Relaxed point defects in Ag2MgGeS4 (I-4)

Each is one defect in a periodic cell, named by the atoms that it adds and removes. Nearby atoms may have rearranged, and its site needn't be the most stable one. Unless it was free, the lattice is the bulk crystal's, which may come from another functional.

One S vacancy (Ag12Ge6Mg6S23, charge +2), relaxed in r2SCAN:
47
Lattice="2.8769 -8.6306 -5.4057 2.8769 8.6306 -5.4057 8.6306 -2.8769 5.4057" pbc="T T T"
Ag 5.73 -2.943 -8.082
Ge 8.595 -0.045 -8.116
S 4.164 1.23 -6.925
S 7.409 -1.429 -6.817
S 4.208 -4.474 -6.734
Mg 5.404 -0.545 -5.91
Ag 8.702 -3.303 -5.572
Mg 11.53 -0.058 -5.362
Ag 2.902 8.573 -5.395
Mg 5.622 -5.793 -5.25
Ag 2.95 -2.754 -5.33
S 10.208 -1.741 -4.164
S 4.436 4.132 -4.074
S 12.783 -4.275 -3.983
S 6.989 -4.204 -3.976
S 4.388 -7.335 -3.866
S 4.508 -1.401 -3.87
Ge 11.462 -2.949 -2.774
Ag 2.839 -5.632 -2.685
Ge 5.786 -2.807 -2.701
Ag 2.806 0.101 -2.605
Ag 8.534 -5.748 -2.543
Ag 9.105 -0.34 -2.428
Ge 5.314 3.44 -2.217
S 7.326 4.062 -1.706
S 10.146 1.676 -1.468
S 10.233 -9.88 -1.357
S 7.076 -7.519 -1.381
S 4.473 -4.094 -1.417
S 10.163 -4.131 -1.395
S 1.345 -1.64 -1.419
S 7.132 -1.536 -1.437
S 4.412 1.696 -1.29
Ag 6.269 -5.464 -0.41
Ag 11.348 -0.093 -0.148
Mg 2.881 -2.885 -0.011
Mg 8.645 -2.822 0.024
Mg 8.618 2.819 0.046
Ag 5.853 0.026 0.057
S 4.09 -1.268 1.316
S 9.868 -7.049 1.38
S 7.369 -4.339 1.455
S 9.878 -1.281 1.473
S 7.347 1.388 1.521
Ag 5.826 -2.589 2.565
Ge 8.644 -5.719 2.669
Ge 8.628 0.047 2.765

One S vacancy (Ag12Ge6Mg6S23, charge -2), loosely relaxed in r2SCAN:
47
Lattice="2.8769 -8.6306 -5.4057 2.8769 8.6306 -5.4057 8.6306 -2.8769 5.4057" pbc="T T T"
Ag 5.75 -2.913 -7.958
S 4.118 1.479 -7.092
S 7.261 -1.102 -6.858
S 4.138 -4.528 -6.729
Mg 5.84 0.498 -5.679
Ag 8.434 -2.928 -5.536
Mg 5.871 -5.716 -5.431
Mg 5.783 5.463 -5.351
Ag 3.059 -2.566 -5.341
Ag 2.905 2.882 -5.327
Ag 7.893 2.139 -4.534
S 4.737 -1.072 -4.303
S 10.239 -1.59 -4.185
S 4.578 -7.299 -4.072
S 12.801 -4.226 -3.977
S 6.901 -4.115 -3.983
S 4.453 4.136 -3.801
Ag 3.076 -5.563 -2.758
Ge 11.469 -2.852 -2.794
Ag 3.012 0.015 -2.833
Ge 5.94 2.63 -2.813
Ge 5.808 -8.616 -2.741
Ag 8.385 -5.711 -2.683
Ag 8.842 -0.024 -2.66
Ag 8.655 5.62 -2.743
Ge 5.441 -2.739 -2.646
S 10.156 -9.93 -1.458
S 10.139 -4.088 -1.497
S 7.189 -1.495 -1.517
S 10.226 1.681 -1.462
S 1.49 -1.686 -1.447
S 4.479 1.58 -1.386
S 7.077 4.093 -1.409
S 6.975 -7.355 -1.283
S 4.418 -4.806 -0.824
Mg 8.545 -2.848 -0.066
Mg 8.681 -8.59 -0.042
Ag 0.065 -0.053 -0.046
Ag 5.812 -0.066 0.003
Mg 8.62 2.886 -0.001
S 10.005 -7.016 1.329
S 7.38 -4.562 1.307
S 4.125 -1.393 1.405
S 9.84 -1.348 1.424
S 7.354 1.385 1.489
Ge 8.73 -5.717 2.644
Ge 8.618 0.008 2.712

One S vacancy (Ag12Ge6Mg6S23, charge +1, atomic moments summing to 0.7 μB), relaxed in r2SCAN:
47
Lattice="2.8769 -8.6306 -5.4057 2.8769 8.6306 -5.4057 8.6306 -2.8769 5.4057" pbc="T T T"
Ag 5.817 -3.023 -8.178
Ge 8.601 -0.038 -8.124
S 4.177 1.218 -6.882
S 4.222 -4.503 -6.759
S 7.423 -1.418 -6.822
Mg 5.418 -0.569 -5.895
Ag 8.8 -3.204 -5.496
Ag 2.965 -2.786 -5.366
Mg 11.56 -0.044 -5.39
Ag 2.894 8.56 -5.393
Mg 5.668 -5.858 -5.298
S 4.524 4.074 -4.191
S 10.267 -1.683 -4.112
S 12.802 -4.301 -3.955
S 6.978 -4.205 -3.989
S 4.383 -7.326 -3.864
S 4.492 -1.43 -3.876
Ge 11.5 -2.947 -2.758
Ag 2.834 -5.637 -2.657
Ge 5.778 -2.832 -2.708
Ag 8.539 -5.735 -2.592
Ag 2.804 0.155 -2.595
Ag 9.082 -0.339 -2.375
Ge 5.068 3.687 -2.033
S 7.291 3.962 -1.707
S 1.353 -1.616 -1.454
S 10.149 1.688 -1.474
S 10.222 -9.903 -1.388
S 7.087 -7.503 -1.389
S 4.455 -4.085 -1.403
S 10.171 -4.135 -1.406
S 7.112 -1.553 -1.431
S 4.4 1.643 -1.332
Ag 6.262 -5.455 -0.41
Ag 11.374 -0.048 -0.118
Mg 2.859 -2.859 0.002
Mg 8.635 -2.836 0.007
Ag 5.833 0.067 0.035
Mg 8.593 2.858 0.014
S 4.111 -1.269 1.337
S 9.881 -7.051 1.381
S 9.856 -1.282 1.429
S 7.372 -4.334 1.452
S 7.359 1.388 1.505
Ge 8.643 -5.715 2.662
Ag 5.706 -2.709 2.706
Ge 8.625 0.035 2.745

One S vacancy (Ag12Ge6Mg6S23, charge -1, atomic moments summing to 0.7 μB), loosely relaxed in r2SCAN:
47
Lattice="2.8769 -8.6306 -5.4057 2.8769 8.6306 -5.4057 8.6306 -2.8769 5.4057" pbc="T T T"
Ag 5.769 -2.962 -8.052
S 4.171 1.339 -6.912
S 4.191 -4.537 -6.758
S 7.254 -1.184 -6.849
Mg 5.915 -5.795 -5.515
Ag 8.538 -2.943 -5.55
Mg 5.791 0.196 -5.49
Ag 2.939 -2.763 -5.353
Ag 2.875 2.914 -5.366
Ag 7.849 2.303 -4.836
S 10.268 -1.622 -4.107
S 4.617 -1.364 -4.108
S 4.546 -7.25 -4.038
S 7.079 -4.269 -4.017
S 12.797 -4.249 -3.965
S 4.514 4.236 -3.98
Ge 5.995 2.747 -3.014
Ag 2.938 0.033 -2.785
Ge 5.745 -8.577 -2.7
Ge 5.728 -2.909 -2.691
Ge 11.51 -2.899 -2.738
Ag 8.49 -5.833 -2.566
Ag 3.034 -5.672 -2.583
Ag 8.96 -0.156 -2.492
S 4.541 1.62 -1.595
S 1.345 -1.571 -1.478
S 7.164 -1.538 -1.453
S 7.111 4.122 -1.526
S 10.119 -9.853 -1.446
S 10.16 -4.114 -1.439
S 10.176 1.699 -1.429
S 6.855 -7.298 -1.2
S 4.521 -4.296 -1.094
Ag 5.759 0.058 -0.052
Ag 11.491 -11.47 0.006
Mg 8.606 -8.569 -0.005
Mg 2.877 -2.872 -0.005
Mg 8.565 -2.889 -0.005
Mg 8.574 2.923 -0.018
S 7.313 -4.59 1.272
S 9.937 -7.091 1.437
S 9.83 -1.325 1.415
S 4.15 -1.268 1.45
S 7.354 1.39 1.474
Ge 8.651 -5.722 2.65
Ag 5.835 -2.942 2.655
Ge 8.618 0.026 2.71

One S vacancy (Ag12Ge6Mg6S23, charge -3, atomic moments summing to 0.6 μB), relaxed in r2SCAN:
47
Lattice="2.8769 -8.6306 -5.4057 2.8769 8.6306 -5.4057 8.6306 -2.8769 5.4057" pbc="T T T"
Ag 5.654 -2.849 -8
S 7.333 -1.218 -6.883
S 4.255 1.303 -6.875
S 4.13 -4.526 -6.719
Mg 5.831 -5.723 -5.384
Ag 8.628 -2.824 -5.37
Ag 2.966 -2.606 -5.355
Mg 6.113 0.325 -5.422
Ag 2.924 2.91 -5.405
Mg 5.712 5.491 -5.35
Ag 7.916 2.216 -4.651
S 4.676 -1.176 -4.256
S 4.543 -7.306 -4.016
S 12.78 -4.205 -4.009
S 6.947 -4.107 -4.021
S 10.325 -1.487 -4.008
S 4.355 4.23 -3.814
Ag 8.42 0.156 -2.987
Ge 5.829 -8.658 -2.76
Ag 8.472 -5.696 -2.783
Ag 3.008 0.026 -2.791
Ge 5.878 2.709 -2.832
Ag 8.656 5.615 -2.753
Ag 2.947 -5.65 -2.659
Ge 11.538 -2.838 -2.713
Ge 5.482 -2.784 -2.606
S 10.172 -9.934 -1.468
S 10.135 -4.095 -1.498
S 1.443 -1.69 -1.47
S 7.226 -1.506 -1.512
S 10.181 1.613 -1.509
S 7.079 -7.383 -1.423
S 7.088 4.142 -1.388
S 4.408 1.604 -1.345
S 4.364 -4.716 -0.851
Mg 8.676 -8.604 -0.052
Mg 8.583 -2.827 -0.057
Ag 0.091 -0.053 -0.051
Mg 8.642 2.89 -0.051
Ag 5.81 -0.046 -0.042
S 7.383 -4.553 1.281
S 4.132 -1.414 1.343
S 9.987 -7.051 1.353
S 9.881 -1.341 1.421
S 7.398 1.366 1.442
Ge 8.675 -5.753 2.643
Ge 8.639 0.003 2.702

One Ag vacancy (Ag11Ge6Mg6S24, charge -1), relaxed in r2SCAN:
47
Lattice="2.8769 -8.6306 -5.4057 2.8769 8.6306 -5.4057 8.6306 -2.8769 5.4057" pbc="T T T"
Ag 5.792 0.044 -10.731
Ag 5.747 -2.878 -8.111
S 4.241 1.275 -6.914
S 4.205 -4.498 -6.803
S 7.308 -1.262 -6.843
Mg 5.745 0.034 -5.477
Ag 2.913 2.832 -5.463
Mg 5.731 -5.772 -5.357
Ag 8.638 -2.87 -5.414
Mg 11.548 0.026 -5.335
S 7.016 -4.196 -3.994
S 12.734 -4.219 -3.989
S 10.261 -1.566 -3.991
S 4.543 -1.523 -4.019
S 7.011 1.555 -4.015
S 4.507 4.211 -4.016
S 4.495 -7.259 -3.899
Ge 5.755 -8.631 -2.735
Ag 8.591 -5.775 -2.68
Ge 5.748 -2.877 -2.695
Ge 11.513 -2.878 -2.67
Ag 2.881 -0.033 -2.705
Ag 8.665 0.018 -2.712
Ge 5.75 2.874 -2.729
S 4.383 -4.148 -1.533
S 10.181 -9.876 -1.392
S 7.094 -7.427 -1.391
S 10.154 -4.149 -1.415
S 1.3 -1.603 -1.403
S 7.11 -1.603 -1.44
S 4.407 1.641 -1.428
S 10.173 1.649 -1.411
S 7.08 4.114 -1.428
Ag 5.73 -5.699 -0.076
Mg 2.901 -2.902 -0.075
Mg 8.625 -2.871 -0.001
Ag 5.738 -0.002 -0.01
Mg 8.617 2.869 0.003
Ag 11.464 -5.765 0.071
S 7.364 -4.413 1.413
S 4.133 -1.367 1.406
S 9.887 -1.323 1.42
S 7.375 1.321 1.429
S 9.92 -7.119 1.524
Ge 8.642 -5.757 2.678
Ag 5.765 -2.87 2.711
Ge 8.634 -0.002 2.721

One Ge vacancy (Ag12Ge5Mg6S24, charge -4), relaxed in r2SCAN:
47
Lattice="2.8769 -8.6306 -5.4057 2.8769 8.6306 -5.4057 8.6306 -2.8769 5.4057" pbc="T T T"
Ag 5.9 -2.955 -8.447
Ge 8.631 -0.052 -8.099
Ag 5.682 2.869 -7.901
S 4.232 -4.476 -6.832
S 7.321 -1.301 -6.822
S 4.16 1.204 -6.666
Mg 5.755 -5.884 -5.446
Ag 8.786 -2.986 -5.445
Ag 2.889 -2.882 -5.403
Mg 11.483 -0.008 -5.427
Ag 8.524 2.704 -5.371
Ag 2.902 3.19 -5.371
Ag 2.889 8.591 -5.387
Mg 5.9 0.009 -5.316
Mg 5.635 5.748 -5.347
S 6.934 -4.185 -4.036
S 4.48 -1.538 -3.98
S 6.951 1.531 -3.952
S 4.628 4.17 -4.007
S 4.439 -7.291 -3.885
S 12.791 -4.243 -3.909
S 10.323 -1.552 -3.938
Ag 8.484 -0.097 -3.092
Ag 8.651 -5.722 -2.9
Ge 11.452 2.872 -2.751
Ge 5.717 -2.878 -2.695
Ge 11.556 -2.886 -2.64
Ag 2.919 0.108 -2.381
Ag 8.678 5.692 -2.285
S 7.145 -7.371 -1.5
S 1.312 -1.608 -1.511
S 10.094 1.615 -1.548
S 7.108 4.08 -1.457
S 10.232 -9.828 -1.414
S 4.41 -4.096 -1.366
S 10.135 -4.138 -1.427
S 7.044 -1.63 -1.397
S 4.406 1.74 -1.434
Mg 8.617 2.99 -0.1
Mg 8.615 -2.837 -0.005
Ag 5.552 0.119 -0.047
S 7.379 -4.435 1.329
S 7.428 1.324 1.334
S 9.883 -7.121 1.418
S 9.899 -1.293 1.37
S 4.141 -1.368 1.461
Ge 8.684 0.051 2.659

One Ge vacancy (Ag12Ge5Mg6S24, charge -3, atomic moments summing to 0.7 μB), relaxed in r2SCAN:
47
Lattice="2.8769 -8.6306 -5.4057 2.8769 8.6306 -5.4057 8.6306 -2.8769 5.4057" pbc="T T T"
Ag 5.934 -2.961 -8.396
Ge 8.621 -0.023 -8.099
Ag 5.702 2.858 -7.951
S 4.241 -4.474 -6.852
S 7.289 -1.265 -6.819
S 4.147 1.229 -6.701
Mg 5.788 -5.872 -5.494
Ag 8.731 -2.961 -5.484
Ag 2.899 -2.891 -5.401
Mg 11.482 -0.004 -5.412
Ag 8.59 2.797 -5.372
Ag 2.889 8.615 -5.394
Mg 5.839 0.038 -5.314
Mg 5.685 5.733 -5.314
S 6.954 -4.197 -4.044
S 10.287 -1.562 -3.958
S 4.48 -1.537 -3.969
S 7.041 1.529 -3.988
S 4.592 4.122 -4.036
S 4.466 -7.271 -3.92
S 12.8 -4.24 -3.923
Ag 8.641 -5.744 -2.862
Ag 8.484 -0.099 -2.933
Ge 5.721 -2.893 -2.708
Ge 11.546 -2.888 -2.663
Ge 11.479 2.875 -2.722
Ag 2.866 0.12 -2.425
Ag 8.664 5.697 -2.321
S 7.124 -7.362 -1.467
S 1.335 -1.631 -1.454
S 10.099 1.63 -1.513
S 4.434 1.683 -1.474
S 7.073 4.101 -1.49
S 10.219 -9.823 -1.414
S 10.153 -4.156 -1.437
S 4.41 -4.11 -1.376
S 7.05 -1.66 -1.388
Ag 5.592 0.072 -0.072
Mg 8.588 3.012 -0.107
Mg 8.636 -2.871 -0.01
Ag 11.451 0.248 0.063
S 7.417 1.325 1.325
S 9.883 -7.113 1.427
S 7.395 -4.407 1.391
S 9.883 -1.317 1.389
S 4.141 -1.341 1.468
Ge 8.665 0.054 2.661

One interstitial S atom (Ag12Ge6Mg6S25, charge -2), loosely relaxed in r2SCAN:
49
Lattice="2.8769 -8.6306 -5.4057 2.8769 8.6306 -5.4057 8.6306 -2.8769 5.4057" pbc="T T T"
Ag 5.845 -2.131 -8.028
S 4.209 1.407 -6.814
S 7.531 -1.172 -6.634
Ag 3.737 -2.812 -6.216
S 3.387 -5.281 -5.839
Mg 5.731 0.041 -5.475
Mg 5.708 -5.786 -5.437
Ag 8.889 -2.971 -5.379
Ag 2.814 2.975 -5.183
S 12.717 -3.764 -4.204
S 7.047 -4.238 -4.087
S 4.503 -1.59 -4.113
S 10.223 -1.349 -3.973
S 7.017 1.499 -4.012
S 4.677 4.225 -3.965
S 4.634 -7.38 -3.892
Ag 2.791 -5.68 -2.91
Ge 5.768 -2.927 -2.82
Ag 2.764 -0.156 -2.826
Ge 5.937 -8.645 -2.664
Ag 8.766 -5.662 -2.738
Ge 11.497 -2.685 -2.731
Ge 5.799 2.832 -2.698
Ge 11.39 2.853 -2.725
Ag 8.334 5.527 -2.723
Ag 8.573 0.055 -2.624
S 4.291 1.605 -1.565
S 4.435 -4.181 -1.538
S 7.064 -1.707 -1.477
S 7.281 -7.392 -1.411
S 10.305 -4.077 -1.425
S 1.257 -1.681 -1.402
S 10.126 1.627 -1.38
S 7.161 3.87 -1.266
Ag 5.602 -0.068 -0.185
Ag 0.139 0.263 -0.225
Ag 5.77 -5.848 -0.102
Mg 2.892 -2.932 -0.11
Mg 8.898 -8.695 -0.046
Mg 8.608 -2.97 -0.011
Mg 8.763 2.726 0.406
S 9.832 -6.883 1.333
S 7.266 -4.445 1.383
S 4.108 -1.419 1.354
S 9.787 -1.422 1.41
S 7.101 1.174 1.352
S 10.09 1.804 2.274
Ge 8.578 0.047 2.742
S 7.05 -1.477 3.676

One interstitial S atom (Ag12Ge6Mg6S25, charge -1, atomic moments summing to 0.8 μB), loosely relaxed in r2SCAN:
49
Lattice="2.8769 -8.6306 -5.4057 2.8769 8.6306 -5.4057 8.6306 -2.8769 5.4057" pbc="T T T"
Ag 5.911 -2.114 -8.148
S 4.175 1.423 -6.775
S 7.509 -1.157 -6.633
Ag 3.745 -2.849 -6.312
S 3.391 -5.28 -5.939
Ag 2.992 -8.305 -5.554
Mg 5.735 -5.807 -5.453
Ag 8.875 -2.962 -5.386
Mg 5.717 0.059 -5.448
Ag 2.803 3.025 -5.141
S 12.716 -3.78 -4.178
S 4.473 -1.644 -4.169
S 7.043 -4.24 -4.105
S 10.203 -1.353 -3.961
S 7.016 1.516 -4.003
S 4.695 4.265 -3.966
S 4.634 -7.344 -3.883
Ag 2.8 -5.713 -2.886
Ag 8.747 -5.665 -2.758
Ge 5.757 -2.941 -2.834
Ag 2.784 -0.198 -2.845
Ge 11.49 -2.668 -2.718
Ge 5.798 2.845 -2.69
Ge 11.43 2.854 -2.695
Ag 8.345 5.513 -2.727
Ge 5.926 -8.628 -2.643
Ag 8.564 0.067 -2.613
S 4.28 1.592 -1.601
S 4.43 -4.176 -1.533
S 7.049 -1.708 -1.497
S 7.258 -7.353 -1.406
S 10.321 -4.106 -1.444
S 1.255 -1.643 -1.369
S 10.13 1.633 -1.363
S 7.152 3.868 -1.247
Ag 5.587 -0.052 -0.206
Ag 5.758 -5.81 -0.071
Mg 8.59 -3.002 -0.051
Mg 2.925 -2.888 -0.106
Mg 8.829 -8.66 -0.025
Mg 8.774 2.72 0.421
S 9.866 -6.911 1.362
S 7.295 -4.454 1.412
S 9.788 -1.456 1.38
S 4.135 -1.388 1.393
S 7.118 1.157 1.354
S 10.162 1.725 2.315
Ge 8.544 -0.042 2.68
S 7.045 -1.495 3.735

One interstitial Ag atom (Ag13Ge6Mg6S24, charge +1), relaxed in r2SCAN:
49
Lattice="2.8769 -8.6306 -5.4057 2.8769 8.6306 -5.4057 8.6306 -2.8769 5.4057" pbc="T T T"
Ag 7.067 -2.9 -8.052
Ag 4.306 -2.85 -7.865
S 4.117 1.327 -6.866
S 7.386 -1.014 -6.692
S 3.941 -4.767 -6.565
Ag 8.643 -2.907 -5.48
Ag 2.958 -8.549 -5.431
Mg 5.845 -5.796 -5.429
Mg 5.613 0.076 -5.417
S 4.562 3.998 -4.192
S 12.657 -4.048 -4.1
S 10.158 -1.463 -4.05
S 4.535 -7.258 -3.999
S 7.019 -4.189 -4.048
S 4.49 -1.57 -4.046
S 7.048 1.462 -4.034
Ag 8.675 -5.729 -2.809
Ge 5.752 -2.889 -2.751
Ge 11.398 -2.751 -2.757
Ge 5.784 2.749 -2.769
Ag 8.519 5.662 -2.771
Ge 5.823 -8.524 -2.719
Ag 2.849 -5.765 -2.738
Ag 2.828 -0.147 -2.709
Ge 11.451 2.86 -2.703
Ag 8.592 -0.03 -2.65
S 7.16 -7.274 -1.471
S 4.421 -4.152 -1.492
S 10.098 -4.054 -1.492
S 4.381 1.558 -1.519
S 7.027 4.056 -1.455
S 10.006 -10.026 -1.43
S 1.269 -1.667 -1.386
S 7.03 -1.633 -1.428
S 10.102 1.636 -1.42
Mg 2.904 -2.897 -0.08
Mg 8.61 -8.593 -0.03
Ag 5.72 -5.753 -0.038
Ag 11.334 -5.591 0.027
Mg 8.547 -2.889 -0.004
Ag 11.264 -0.055 -0.012
Ag 5.695 0.011 -0.018
Mg 8.571 2.859 -0.005
S 9.849 -7.079 1.427
S 7.335 -4.453 1.403
S 4.081 -1.333 1.41
S 7.376 1.256 1.416
S 9.823 -1.424 1.477
Ge 8.494 -0.165 2.736

One interstitial Mg atom (Ag12Ge6Mg7S24, charge +2), loosely relaxed in r2SCAN:
49
Lattice="2.8769 -8.6306 -5.4057 2.8769 8.6306 -5.4057 8.6306 -2.8769 5.4057" pbc="T T T"
Ag 6.015 -2.651 -8.378
S 4.234 -4.599 -6.879
S 4.277 1.307 -6.903
S 7.334 -1.207 -6.83
Ag 8.641 -2.836 -5.426
Mg 5.786 0.046 -5.442
Mg 5.826 -5.763 -5.344
Ag 3.073 -3.095 -5.051
S 4.476 4.188 -4.08
S 4.505 -7.306 -4.02
S 12.64 -4.236 -4.03
S 7.029 -4.139 -4.013
S 4.576 -1.491 -3.987
S 10.205 -1.485 -4.013
S 6.986 1.585 -4.007
Ag 2.962 -5.68 -2.762
Ge 5.78 -8.623 -2.746
Ge 5.798 -2.836 -2.684
Ge 11.494 -2.706 -2.736
Ag 2.918 -0.056 -2.663
Ag 8.567 0.072 -2.7
Ge 11.51 2.835 -2.729
Ge 5.71 2.896 -2.744
Ag 8.594 5.705 -2.746
Ag 8.464 -5.631 -2.589
Mg 11.543 -5.785 -2.512
S 1.362 -1.693 -1.46
S 7.021 4.157 -1.454
S 10.174 -10.018 -1.416
S 7.097 -7.387 -1.439
S 4.473 -4.113 -1.441
S 10.273 -4.096 -1.385
S 7.139 -1.602 -1.399
S 4.4 1.646 -1.445
S 10.222 1.552 -1.438
Mg 8.579 2.807 -0.254
Mg 8.628 -8.671 -0.081
Ag 5.701 0.015 -0.073
Ag 5.745 -5.779 -0.039
Mg 2.922 -2.893 -0.023
Mg 8.559 -2.948 0.032
Ag 0.122 -0.09 -0.024
Ag 11.51 -0.095 -0.01
S 9.839 -7.155 1.378
S 7.347 -4.487 1.421
S 9.922 -1.451 1.386
S 4.158 -1.324 1.392
S 7.448 1.296 1.471
Ge 8.654 -0.227 2.695

One interstitial Mg atom (Ag12Ge6Mg7S24, charge +1, atomic moments summing to 0.7 μB), loosely relaxed in r2SCAN:
49
Lattice="2.8769 -8.6306 -5.4057 2.8769 8.6306 -5.4057 8.6306 -2.8769 5.4057" pbc="T T T"
Ag 6.011 -2.825 -8.179
S 4.388 -4.525 -6.877
S 4.278 1.333 -6.939
S 7.321 -1.175 -6.837
Mg 11.475 -0.106 -5.46
Mg 5.727 0.037 -5.453
Ag 8.615 -2.83 -5.445
Ag 8.625 2.838 -5.42
Mg 5.88 -5.724 -5.347
Ag 3.043 8.494 -5.347
Ag 3.221 -3.393 -4.972
S 4.466 4.173 -4.142
S 4.538 -7.261 -4.019
S 12.664 -4.24 -3.983
S 7.07 -4.135 -3.959
S 4.559 -1.542 -3.991
S 10.157 -1.492 -3.964
S 6.966 1.555 -4.02
Ag 2.949 -5.621 -2.829
Ge 5.688 2.896 -2.786
Ge 5.785 -8.589 -2.734
Ag 8.536 -5.738 -2.726
Ge 5.812 -2.829 -2.663
Ge 11.487 -2.731 -2.731
Ag 2.91 -0.073 -2.718
Ge 11.487 2.869 -2.719
Ag 8.557 0.1 -2.643
Mg 11.533 -5.843 -2.505
S 6.978 4.234 -1.561
S 1.375 -1.691 -1.462
S 4.382 1.645 -1.487
S 7.114 -7.381 -1.417
S 4.478 -4.115 -1.427
S 10.307 -4.112 -1.378
S 7.128 -1.597 -1.36
S 10.172 1.638 -1.41
S 10.154 -10.118 -1.264
Mg 8.522 2.962 -0.263
Ag 11.446 -0.09 -0.07
Ag 5.718 0.069 -0.06
Mg 8.601 -2.975 -0.001
Mg 2.926 -2.882 -0.016
S 9.966 -1.521 1.33
S 7.361 1.498 1.327
S 9.776 -7.133 1.36
S 7.335 -4.453 1.42
S 4.146 -1.288 1.38
Ag 5.751 -2.831 2.668
Ge 8.607 -0.27 2.672

One interstitial Ge atom (Ag12Ge7Mg6S24, charge +4), loosely relaxed in r2SCAN:
49
Lattice="2.8769 -8.6306 -5.4057 2.8769 8.6306 -5.4057 8.6306 -2.8769 5.4057" pbc="T T T"
Ag 5.74 -2.779 -8.208
Ge 8.382 0.068 -8.146
Ag 5.645 2.823 -8.074
S 4.242 -4.463 -6.85
S 7.243 -1.209 -6.812
S 4.178 1.243 -6.786
Mg 5.706 -5.762 -5.413
Ag 2.951 2.968 -5.441
Ag 3.018 -2.941 -5.334
Ag 8.602 -2.7 -5.349
Mg 5.698 0.032 -5.345
Mg 11.489 -0.039 -5.101
Ag 8.484 3.169 -5.083
Ag 3.018 8.097 -5.072
S 4.332 -7.274 -4.062
S 6.946 -4.15 -4.131
S 12.575 -4.286 -3.966
S 6.992 1.574 -3.955
S 4.5 4.317 -4.005
S 4.501 -1.532 -3.928
S 10.16 -1.536 -3.842
Ge 8.605 -8.651 -2.927
Ge 5.751 -2.904 -2.736
Ag 2.947 0.001 -2.671
Ge 11.583 2.826 -2.672
Ge 5.699 2.938 -2.748
Ag 8.749 5.041 -2.684
Ag 8.494 -5.135 -2.563
Ge 11.466 -2.876 -2.633
Ag 8.519 0.048 -2.582
S 9.967 -9.864 -1.618
S 7.249 -7.418 -1.619
S 4.499 -4.294 -1.516
S 7.135 -1.762 -1.402
S 1.407 -1.618 -1.432
S 10.163 1.641 -1.426
S 4.382 1.703 -1.444
S 6.912 4.231 -1.375
S 10.292 -4.189 -1.283
Ag 5.902 0.089 -0.502
Mg 2.904 -3.083 -0.221
Mg 8.578 2.983 -0.197
Mg 8.779 -2.84 0.002
S 7.602 -4.492 1.311
S 9.97 -7.087 1.432
S 10.032 -1.32 1.412
S 4.141 -1.164 1.409
S 7.309 1.238 1.498
Ge 8.845 -0.037 2.69

One interstitial Ge atom (Ag12Ge7Mg6S24, charge +2), loosely relaxed in r2SCAN:
49
Lattice="2.8769 -8.6306 -5.4057 2.8769 8.6306 -5.4057 8.6306 -2.8769 5.4057" pbc="T T T"
Ag 5.685 -1.376 -8.324
Ag 5.693 2.916 -8.106
S 4.272 -4.636 -6.929
S 4.177 1.206 -6.891
S 7.401 -1.224 -6.724
Ag 2.97 -2.94 -5.52
Mg 5.811 -5.835 -5.361
Mg 5.708 -0.012 -5.356
Mg 11.488 -0.022 -5.381
Ag 8.653 -3.003 -5.349
S 12.422 -3.932 -4.294
S 6.989 -4.251 -3.977
S 4.488 -1.618 -4.018
S 10.067 -1.425 -3.969
S 7.003 1.536 -4.006
S 4.562 4.067 -4.018
S 4.508 -7.301 -3.918
Ge 2.325 4.756 -3.63
Ge 5.839 -8.595 -2.664
Ag 8.657 -5.762 -2.732
Ge 5.728 -2.929 -2.698
Ge 11.294 -2.777 -2.729
Ag 2.875 -0.142 -2.694
Ag 8.59 5.697 -2.707
Ag 8.479 0.028 -2.629
Ge 5.772 2.732 -2.62
S 10.218 1.536 -1.464
S 10.137 -9.962 -1.392
S 7.151 -7.343 -1.407
S 4.406 -4.186 -1.414
S 10.171 -4.171 -1.43
S 1.324 -1.712 -1.397
S 7.042 -1.685 -1.399
S 4.385 1.506 -1.418
S 7.052 4.067 -1.417
Ag 0.177 0.045 -0.068
Mg 8.591 2.746 -0.112
Ag 5.777 -5.762 -0.003
Mg 8.569 -2.983 -0.033
Mg 2.929 -2.879 -0.013
Ag 11.45 -0.165 0.004
Ag 5.754 -0.051 0.036
S 9.922 -7.078 1.336
S 9.853 -1.468 1.428
S 7.4 1.274 1.425
S 7.354 -4.463 1.458
S 4.126 -1.359 1.461
Ge 8.652 -5.806 2.655
Ge 8.544 -0.157 2.675

One interstitial Ge atom (Ag12Ge7Mg6S24, charge +3, atomic moments summing to 0.8 μB), loosely relaxed in r2SCAN:
49
Lattice="2.8769 -8.6306 -5.4057 2.8769 8.6306 -5.4057 8.6306 -2.8769 5.4057" pbc="T T T"
Ge 8.267 -0.12 -8.141
Ag 5.699 -2.809 -7.986
S 4.197 1.367 -6.812
S 4.262 -4.509 -6.696
S 7.128 -1.177 -6.615
Mg 5.637 5.575 -5.564
Ag 2.986 -2.815 -5.356
Ag 8.59 -2.799 -5.351
Mg 11.418 0.015 -5.356
Ag 2.915 2.986 -5.394
Mg 5.776 -5.829 -5.317
Mg 5.601 0.145 -5.266
Ag 8.356 3.21 -5.13
S 4.349 -7.452 -4.173
S 6.949 -4.163 -4.015
S 12.803 -4.125 -3.939
S 4.461 -1.478 -3.862
S 10.192 -1.495 -3.935
S 7.011 1.581 -3.883
S 4.442 4.257 -3.873
Ag 2.861 -5.873 -2.851
Ag 8.696 -5.371 -2.738
Ge 5.698 -2.888 -2.696
Ge 11.528 -2.783 -2.68
Ag 2.898 0.073 -2.552
Ge 5.748 2.94 -2.64
Ag 8.535 -0.045 -2.52
Ag 8.984 5.121 -2.474
S 7.218 -7.572 -1.907
S 9.997 -9.792 -1.69
S 4.365 -4.242 -1.527
S 1.3 -1.65 -1.482
S 10.182 1.613 -1.484
S 10.304 -4.085 -1.361
S 7.095 -1.767 -1.335
S 4.511 1.622 -1.307
S 7.049 4.181 -1.288
Ag 6.397 0.325 -0.326
Ag 11.262 5.661 -0.267
Mg 8.791 3.002 -0.063
Mg 8.785 -2.853 0.032
S 7.545 -4.553 1.232
S 9.96 -7.14 1.315
S 9.986 -1.284 1.458
S 7.568 1.585 1.552
S 3.77 -1.759 1.738
Ge 5.562 -0.315 2.026
Ge 8.705 -5.862 2.622
Ge 8.82 0.092 2.697
